Relaxed surfaces of Ni3Co (P-3m1)

Miller indices refer to the conventional cell with roughly a = 4.9 Å, c = 6.1 Å. A slab's termination, or an adsorbate's site, needn't be the most stable one. Unless it was free, the lattice is the bulk crystal's, which may come from another functional.

A (0001) slab (6 Co and 18 Ni atoms, net moment 23 μB), relaxed in RPBE:
24
Lattice="5.0193 0 0 -2.5097 4.3468 0 0 0 24.2939" pbc="T T F"
Ni 2.51 1.449 7.046
Ni 0 1.458 7.043
Ni -1.247 3.618 7.043
Ni 1.247 3.618 7.043
Ni 0 0 9.075
Co -1.25 2.176 9.056
Co 1.25 2.176 9.056
Co 0 4.341 9.056
Ni 1.259 0.727 11.104
Ni 3.76 0.727 11.104
Ni 0 2.898 11.119
Ni 2.51 2.893 11.104
Ni 2.51 1.449 13.175
Ni 0 1.454 13.189
Ni -1.251 3.62 13.189
Ni 1.251 3.62 13.189
Ni 0 0 15.219
Co 2.51 0.006 15.238
Co 1.26 2.171 15.238
Co 3.76 2.171 15.238
Ni 0 2.898 17.248
Ni 1.263 0.729 17.251
Ni 3.757 0.729 17.251
Ni 2.51 2.889 17.251

A (0001) slab with O added as an adsorbate (18 Co, 54 Ni and 1 O atoms, net moment 68.4 μB), relaxed in RPBE with the first 36 atoms held:
73
Lattice="0 8.6937 0 -7.529 4.3468 0 0 0 24.2939" pbc="T T F"
Ni -2.51 1.449 5.796
Ni 0 1.458 5.793
Ni -6.266 3.618 5.793
Ni -3.772 3.618 5.793
Ni -1.247 3.618 5.793
Ni -5.019 5.796 5.796
Ni -2.51 5.805 5.793
Ni 0 5.796 5.796
Ni -6.282 7.965 5.793
Ni -3.757 7.965 5.793
Ni -1.263 7.965 5.793
Ni -5.019 10.152 5.793
Ni 0 0 7.825
Co -3.769 2.176 7.806
Co -1.25 2.176 7.806
Co -5.019 4.341 7.806
Ni -2.51 4.347 7.825
Co 0 4.341 7.806
Co -6.279 6.523 7.806
Co -3.76 6.523 7.806
Co -1.26 6.523 7.806
Ni -5.019 8.694 7.825
Co -2.51 8.688 7.806
Co -6.269 10.87 7.806
Ni -1.259 0.727 9.854
Ni -5.019 2.898 9.869
Ni -2.51 2.893 9.854
Ni 0 2.898 9.869
Ni -6.27 5.074 9.854
Ni -3.769 5.074 9.854
Ni -1.251 5.074 9.854
Ni -5.019 7.24 9.854
Ni -2.51 7.245 9.869
Ni 0 7.24 9.854
Ni -6.278 9.421 9.854
Ni -3.76 9.421 9.854
Ni -2.51 1.449 11.922
Ni 0 1.456 11.94
Ni -6.268 3.619 11.94
Ni -3.77 3.621 11.937
Ni -1.251 3.619 11.937
Ni -5.019 5.796 11.922
Ni -2.508 5.801 11.937
Ni 0 5.796 11.922
Ni -6.278 7.966 11.937
Ni -3.759 7.968 11.937
Ni -1.261 7.966 11.94
Ni -5.021 10.148 11.937
Ni 0 0 13.95
Co -3.762 2.172 13.975
Co -1.258 2.157 13.994
Ni -2.51 4.347 13.96
Co 0 4.35 13.975
Co -5.032 4.358 13.994
Co -6.271 6.503 13.994
Co -3.767 6.519 13.975
Co -1.239 6.526 13.994
Ni -5.019 8.694 13.96
Co -2.496 8.705 13.994
Co -6.29 10.873 13.994
Ni -4.981 2.876 15.98
Ni -2.51 2.897 15.982
Ni 0 2.942 15.98
Ni -3.765 5.072 15.982
Ni -1.254 5.071 15.982
Ni -5.019 7.244 15.982
Ni -2.548 7.223 15.98
Ni -6.275 9.418 15.982
Ni -3.764 9.419 15.982
Ni -1.295 0.748 16.093
Ni -6.234 5.094 16.093
Ni 0 7.199 16.093
O 0 0 17.202

A (0001) slab with O added as an adsorbate (18 Co, 54 Ni and 1 O atoms, net moment 68.2 μB), relaxed in RPBE with the first 36 atoms held:
73
Lattice="0 8.6937 0 -7.529 4.3468 0 0 0 24.2939" pbc="T T F"
Ni -2.51 1.449 5.796
Ni 0 1.458 5.793
Ni -6.266 3.618 5.793
Ni -3.772 3.618 5.793
Ni -1.247 3.618 5.793
Ni -5.019 5.796 5.796
Ni -2.51 5.805 5.793
Ni 0 5.796 5.796
Ni -6.282 7.965 5.793
Ni -3.757 7.965 5.793
Ni -1.263 7.965 5.793
Ni -5.019 10.152 5.793
Ni 0 0 7.825
Co -3.769 2.176 7.806
Co -1.25 2.176 7.806
Co -5.019 4.341 7.806
Ni -2.51 4.347 7.825
Co 0 4.341 7.806
Co -6.279 6.523 7.806
Co -3.76 6.523 7.806
Co -1.26 6.523 7.806
Ni -5.019 8.694 7.825
Co -2.51 8.688 7.806
Co -6.269 10.87 7.806
Ni -1.259 0.727 9.854
Ni -5.019 2.898 9.869
Ni -2.51 2.893 9.854
Ni 0 2.898 9.869
Ni -6.27 5.074 9.854
Ni -3.769 5.074 9.854
Ni -1.251 5.074 9.854
Ni -5.019 7.24 9.854
Ni -2.51 7.245 9.869
Ni 0 7.24 9.854
Ni -6.278 9.421 9.854
Ni -3.76 9.421 9.854
Ni -2.509 1.451 11.927
Ni 0 1.455 11.933
Ni -6.266 3.621 11.941
Ni -3.768 3.62 11.943
Ni -1.253 3.621 11.943
Ni -5.018 5.795 11.927
Ni -2.51 5.798 11.943
Ni -6.278 7.968 11.927
Ni -3.759 7.966 11.933
Ni -1.257 7.967 11.927
Ni -7.527 10.144 11.922
Ni -5.016 10.15 11.941
Co -3.758 2.174 13.992
Co -1.267 2.174 13.991
Ni -2.513 4.345 13.981
Co -5.015 4.352 13.992
Co -0.001 4.353 13.977
Co -6.271 6.52 13.973
Co -3.77 6.509 13.991
Co -1.25 6.516 13.977
Ni -5.02 8.693 13.955
Co -2.508 8.696 13.973
Ni -0.001 8.693 13.955
Co -6.262 10.874 13.991
Ni -6.311 5.105 15.978
Ni -1.202 5.102 15.987
Ni -5.026 7.238 15.98
Ni -2.499 7.243 15.978
Ni -7.525 7.255 15.978
Ni -6.27 9.422 15.98
Ni -3.753 9.37 15.978
Ni -1.264 9.416 15.98
Ni -7.524 11.593 15.98
Ni -2.48 2.87 16.101
Ni -3.774 5.111 16.101
Ni -5.034 11.583 16.092
O -3.751 3.63 17.226

A (0001) slab with O added as an adsorbate (18 Co, 54 Ni and 1 O atoms, net moment 68.4 μB), relaxed in RPBE with the first 36 atoms held:
73
Lattice="0 8.6937 0 -7.529 4.3468 0 0 0 24.2939" pbc="T T F"
Ni -2.51 1.449 5.796
Ni 0 1.458 5.793
Ni -6.266 3.618 5.793
Ni -3.772 3.618 5.793
Ni -1.247 3.618 5.793
Ni -5.019 5.796 5.796
Ni -2.51 5.805 5.793
Ni 0 5.796 5.796
Ni -6.282 7.965 5.793
Ni -3.757 7.965 5.793
Ni -1.263 7.965 5.793
Ni -5.019 10.152 5.793
Ni 0 0 7.825
Co -3.769 2.176 7.806
Co -1.25 2.176 7.806
Co -5.019 4.341 7.806
Ni -2.51 4.347 7.825
Co 0 4.341 7.806
Co -6.279 6.523 7.806
Co -3.76 6.523 7.806
Co -1.26 6.523 7.806
Ni -5.019 8.694 7.825
Co -2.51 8.688 7.806
Co -6.269 10.87 7.806
Ni -1.259 0.727 9.854
Ni -5.019 2.898 9.869
Ni -2.51 2.893 9.854
Ni 0 2.898 9.869
Ni -6.27 5.074 9.854
Ni -3.769 5.074 9.854
Ni -1.251 5.074 9.854
Ni -5.019 7.24 9.854
Ni -2.51 7.245 9.869
Ni 0 7.24 9.854
Ni -6.278 9.421 9.854
Ni -3.76 9.421 9.854
Ni -2.508 1.448 11.923
Ni 0 1.457 11.937
Ni -6.271 3.62 11.937
Ni -3.769 3.622 11.939
Ni -1.251 3.621 11.937
Ni -5.02 5.795 11.925
Ni -2.51 5.799 11.937
Ni 0 5.797 11.925
Ni -6.277 7.968 11.937
Ni -3.761 7.967 11.937
Ni -1.262 7.966 11.937
Ni -5.022 10.146 11.939
Co -3.762 2.172 13.946
Co -1.269 2.17 13.992
Ni -7.526 4.345 13.957
Co -5.015 4.332 13.998
Ni -2.507 4.332 13.98
Co 0 4.351 13.976
Co -6.267 6.517 13.981
Co -3.768 6.518 13.976
Co -1.249 6.516 13.981
Ni -5.005 8.699 13.98
Co -2.514 8.708 13.992
Co -6.259 10.871 13.998
Ni -1.227 0.709 15.983
Ni -6.269 5.08 15.986
Ni -3.77 5.121 15.982
Ni -1.246 5.087 15.989
Ni -7.527 7.241 15.982
Ni -5.029 7.229 15.989
Ni -2.506 7.244 15.982
Ni -0.005 7.236 15.986
Ni -6.32 9.398 15.982
Ni -5.05 2.915 16.095
Ni -2.484 2.925 16.083
Ni -3.775 9.382 16.083
O -3.754 2.167 17.213
